Relaxed surfaces of B4C36Zr21Sc15 (Cm)

Miller indices refer to the conventional cell with roughly a = 9.4 Å, b = 9.4 Å, c = 21.9 Å, beta = 90.1°. A slab's termination, or an adsorbate's site, needn't be the most stable one. Unless it was free, the lattice is the bulk crystal's, which may come from another functional.

A (001) slab (4 B, 36 C, 15 Sc and 21 Zr atoms), relaxed in r2SCAN with the first 44 atoms held:
76
Lattice="6.6493 0 0 -0.0005 6.6493 0 0 0 34.6782" pbc="T T F"
Zr 0 0 12.107
Sc 3.325 0 12.102
Sc 0 3.325 12.102
Sc 3.325 3.325 12.11
C 1.656 1.656 12.409
C 4.993 1.656 12.38
C 1.656 4.994 12.38
C 4.994 4.995 12.41
B 4.993 1.656 13.838
B 1.656 4.993 13.838
B 1.656 1.656 13.862
B 4.992 4.993 13.863
C 1.665 1.666 15.324
C 4.982 1.666 15.3
C 1.665 4.982 15.3
C 4.982 4.982 15.325
Sc -0.001 -0.001 15.473
Sc 3.324 -0.001 15.482
Sc -0.001 3.324 15.482
Sc 3.324 3.324 15.486
C -0.001 -0.001 17.686
C 3.324 -0.001 17.687
C -0.001 3.324 17.687
C 3.324 3.324 17.69
Zr 1.661 1.661 17.752
Zr 4.987 1.661 17.755
Zr 1.661 4.987 17.755
Zr 4.987 4.987 17.752
C 4.986 1.662 20.045
C 1.662 4.986 20.045
Zr -0.001 -0.001 20.106
Zr 3.324 -0.001 20.106
C 1.662 1.662 20.056
Zr -0.001 3.324 20.106
Zr 3.324 3.324 20.106
C 4.986 4.986 20.056
C 3.324 -0.001 22.419
C -0.001 3.324 22.419
C 3.324 3.324 22.422
C 6.648 6.648 22.421
Zr 1.662 1.662 22.459
Zr 4.986 1.662 22.467
Zr 1.661 4.986 22.467
Zr 4.986 4.986 22.461
Sc 0 0 7.566
Sc 3.325 0 7.602
C 1.684 1.684 7.58
Sc 0 3.325 7.602
Zr 3.325 3.325 7.578
C 4.964 4.965 7.58
C 4.968 1.682 7.653
C 1.681 4.968 7.653
Zr 4.979 1.67 9.848
Zr 1.67 4.979 9.848
Sc 1.666 1.666 9.857
C 3.325 3.325 9.928
Sc 4.983 4.984 9.857
C 0 0 10.023
C 3.325 0 9.972
C 0 3.325 9.972
Zr 0.006 0.006 24.829
Zr 3.317 0.006 24.83
C 1.662 1.662 24.779
C 4.986 1.662 24.761
Zr 0.006 3.317 24.83
Zr 3.317 3.317 24.829
C 1.662 4.987 24.761
C 4.986 4.987 24.813
Sc 1.662 1.662 27.133
Sc 4.986 1.662 27.12
C 3.346 3.346 27.095
C 6.627 3.346 27.094
Sc 1.661 4.986 27.12
Zr 4.986 4.986 27.118
C 3.346 6.627 27.094
C 6.626 6.627 27.095

A (001) slab (4 B, 36 C, 15 Sc and 21 Zr atoms), relaxed in r2SCAN with the first 40 atoms held:
76
Lattice="6.6493 0 0 -0.0005 6.6493 0 0 0 34.7805" pbc="T T F"
C 1.665 1.666 13.001
C 4.982 1.666 12.977
C 1.665 4.982 12.977
C 4.982 4.982 13.002
Sc -0.001 -0.001 13.15
Sc 3.324 -0.001 13.159
Sc -0.001 3.324 13.159
Sc 3.324 3.324 13.163
C -0.001 -0.001 15.363
C 3.324 -0.001 15.364
Zr 1.661 1.661 15.429
Zr 4.987 1.661 15.432
C -0.001 3.324 15.364
C 3.324 3.324 15.367
Zr 1.661 4.987 15.432
Zr 4.987 4.987 15.429
C 1.662 1.662 17.732
C 4.986 1.662 17.722
C 1.662 4.986 17.722
C 4.986 4.986 17.733
Zr -0.001 -0.001 17.783
Zr 3.324 -0.001 17.783
Zr -0.001 3.324 17.783
Zr 3.324 3.324 17.783
C 3.324 -0.001 20.096
Zr 1.662 1.662 20.136
Zr 4.986 1.662 20.144
C -0.001 3.324 20.096
C 3.324 3.324 20.098
Zr 1.661 4.986 20.144
Zr 4.986 4.986 20.138
C 6.648 6.648 20.098
C 4.985 1.663 22.441
C 1.663 4.985 22.441
Zr 0.003 0.003 22.513
Zr 3.321 0.002 22.511
C 1.662 1.662 22.463
Zr 0.002 3.321 22.511
Zr 3.32 3.321 22.512
C 4.985 4.985 22.466
C 3.324 0 7.696
Sc 1.67 1.67 7.702
Zr 4.963 1.685 7.693
C -0.001 3.324 7.696
C 3.324 3.324 7.739
Zr 1.685 4.963 7.693
Sc 4.978 4.978 7.702
C 0 0 7.798
Zr 0 0 9.876
Sc 3.324 0 9.853
Sc -0.001 3.324 9.853
Sc 3.324 3.324 9.892
C 4.987 1.661 10.024
C 1.661 4.987 10.024
C 1.656 1.656 10.08
C 4.993 4.993 10.081
B 1.654 1.654 11.543
B 4.992 1.656 11.506
B 1.656 4.992 11.506
B 4.994 4.994 11.543
Sc 1.656 1.656 24.838
Sc 4.991 1.657 24.842
C 3.336 3.336 24.846
C 6.631 3.341 24.783
Sc 1.657 4.992 24.842
Zr 4.994 4.994 24.846
C 3.34 6.632 24.783
C 6.63 6.631 24.811
Sc 0.003 0.003 27.143
Sc 3.32 0 27.137
C 1.688 1.688 27.127
Sc 0 3.32 27.137
Zr 3.319 3.319 27.133
C 4.958 4.959 27.12
C 4.953 1.693 27.157
C 1.692 4.953 27.157
